Relaxed structures: F-43m GaAs(110) on P4/nmm Bi2OS2(001)

2 cells of GaAs(110) on 3 of Bi2OS2(001), with [1-10] along [100]; the film is strained by +4.9% and −1.1% in the plane and −1.4% along its normal. The learned potential PET-MAD placed the film on the substrate, for up to three pairs of terminations. DFT then relaxed up to 6 Å on each side of the interface, with the rest of the substrate held and the rest of the film rigid, and the same atoms of each slab alone.

The interface (24 As, 24 Bi, 24 Ga, 12 O and 24 S atoms), relaxed in r2SCAN+rVV10:
108
Lattice="3.9508 0 0 0 11.8525 0 0 0 64" pbc="T T F"
S 0.004 1.98 7.3
S 0.004 5.93 7.3
S 0.004 9.881 7.3
Bi 1.967 0.002 7.643
Bi 1.967 3.952 7.643
Bi 1.967 7.903 7.643
S 1.976 0.002 10.128
S 1.976 3.952 10.128
S 1.976 7.903 10.128
Bi 0 1.975 11.463
Bi 0 5.926 11.463
Bi 0 9.877 11.463
O 0 0 12.718
O 1.975 1.975 12.718
O 0 3.951 12.718
O 1.975 5.926 12.718
O 0 7.902 12.718
O 1.975 9.877 12.718
Bi 1.975 0 13.973
Bi 1.975 3.951 13.973
Bi 1.975 7.902 13.973
S 0 1.975 15.324
S 0 5.926 15.324
S 0 9.877 15.324
Bi 0 1.975 17.828
Bi 0 5.926 17.828
Bi 0 9.877 17.828
S 1.975 0 18.189
S 1.975 3.951 18.189
S 1.975 7.902 18.189
S 0 1.975 21.167
S 0 5.926 21.167
S 0 9.877 21.167
Bi 1.975 0 21.528
Bi 1.975 3.951 21.528
Bi 1.975 7.902 21.528
S 1.975 0 24.032
S 1.975 3.951 24.032
S 1.975 7.902 24.032
Bi 0 1.975 25.383
Bi 0 5.926 25.383
Bi 0 9.877 25.383
O 0 0 26.638
O 1.975 1.975 26.638
O 0 3.951 26.638
O 1.975 5.926 26.638
O 0 7.902 26.638
O 1.975 9.877 26.638
Bi 1.975 0 27.893
Bi 1.975 3.951 27.893
Bi 1.975 7.902 27.893
S 0.001 5.929 29.249
S 0.003 9.8 29.163
S 0.004 2.099 29.346
S 1.986 11.771 31.4
Bi 0.007 9.886 31.642
Bi 0.007 1.85 31.839
Bi 0.008 5.999 31.795
S 1.987 7.874 32.201
S 1.988 3.777 32.494
As 0.018 11.468 34.688
As 0.02 5.676 34.845
Ga 1.996 4.287 34.917
Ga 1.994 10.23 35.318
Ga 0.021 1.056 36.732
As 1.996 2.528 36.684
Ga 0.02 6.971 36.858
As 1.995 8.427 36.896
Ga 1.996 3.982 38.726
As 0.021 5.469 38.795
Ga 1.996 9.986 38.812
As 0.021 11.461 38.756
Ga 0.021 1.055 40.741
As 1.997 2.536 40.741
Ga 0.021 6.981 40.741
As 1.997 8.463 40.741
Ga 1.997 4.018 42.712
As 0.021 5.499 42.712
Ga 1.997 9.944 42.712
As 0.021 11.426 42.712
Ga 0.021 1.055 44.682
As 1.997 2.536 44.682
Ga 0.021 6.981 44.682
As 1.997 8.463 44.682
Ga 1.997 4.018 46.653
As 0.021 5.499 46.653
Ga 1.997 9.944 46.653
As 0.021 11.426 46.653
Ga 0.021 1.055 48.624
As 1.997 2.536 48.624
Ga 0.021 6.981 48.624
As 1.997 8.463 48.624
Ga 1.997 4.018 50.594
As 0.021 5.499 50.594
Ga 1.997 9.944 50.594
As 0.021 11.426 50.594
Ga 0.024 1.067 52.55
As 1.999 2.558 52.576
Ga 0.024 6.993 52.55
As 1.999 8.484 52.576
As 0.027 5.482 54.525
As 0.027 11.408 54.525
Ga 2.003 4.006 54.613
Ga 2.003 9.932 54.613
Ga 0.022 1.459 56.033
Ga 0.022 7.386 56.033
As 1.998 2.68 56.705
As 1.998 8.606 56.705

The strained slab of F-43m GaAs(110) alone (24 As and 24 Ga atoms), relaxed in r2SCAN+rVV10:
48
Lattice="3.9508 0 0 0 11.8525 0 0 0 35.84" pbc="T T F"
As 0.023 5.636 6.883
As 0.023 11.561 6.883
Ga 1.997 4.415 7.554
Ga 1.998 10.341 7.554
Ga 0.028 1.035 8.974
Ga 0.027 6.962 8.975
As 2.002 2.511 9.064
As 2.002 8.438 9.063
Ga 1.999 4.023 11.038
As 0.024 5.513 11.012
Ga 1.998 9.949 11.037
As 0.022 11.44 11.011
Ga 0.021 1.048 12.994
As 1.996 2.529 12.994
Ga 0.021 6.974 12.994
As 1.996 8.456 12.994
Ga 1.996 4.011 14.964
As 0.021 5.492 14.964
Ga 1.996 9.937 14.964
As 0.021 11.419 14.964
Ga 0.021 1.048 16.935
As 1.996 2.529 16.935
Ga 0.021 6.974 16.935
As 1.996 8.456 16.935
Ga 1.996 4.011 18.905
As 0.021 5.492 18.905
Ga 1.996 9.937 18.905
As 0.021 11.419 18.905
Ga 0.021 1.048 20.876
As 1.996 2.529 20.876
Ga 0.021 6.974 20.876
As 1.996 8.456 20.876
Ga 1.996 4.011 22.847
As 0.021 5.492 22.847
Ga 1.996 9.937 22.847
As 0.021 11.419 22.847
Ga 0.023 1.06 24.803
As 1.999 2.551 24.829
Ga 0.023 6.986 24.803
As 1.999 8.478 24.829
As 0.026 5.475 26.777
As 0.026 11.401 26.777
Ga 2.003 3.999 26.866
Ga 2.003 9.925 26.866
Ga 0.021 1.452 28.286
Ga 0.021 7.379 28.286
As 1.998 2.673 28.957
As 1.998 8.599 28.957
